Relaxed crystal structures

HBO2 (Pna21), relaxed in r2SCAN:
{"group": "Pna2_1", "cell": {"a": 4.523, "b": 5.531, "c": 4.361}, "sites": [["B", "4a", 0.057, 0.1427, 0], ["O", "4a", 0.3556, 0.1778, 0.9149], ["O", "4a", 0.0353, 0.1017, 0.3563], ["H", "4a", 0.9193, 0.2344, 0.4449]]}
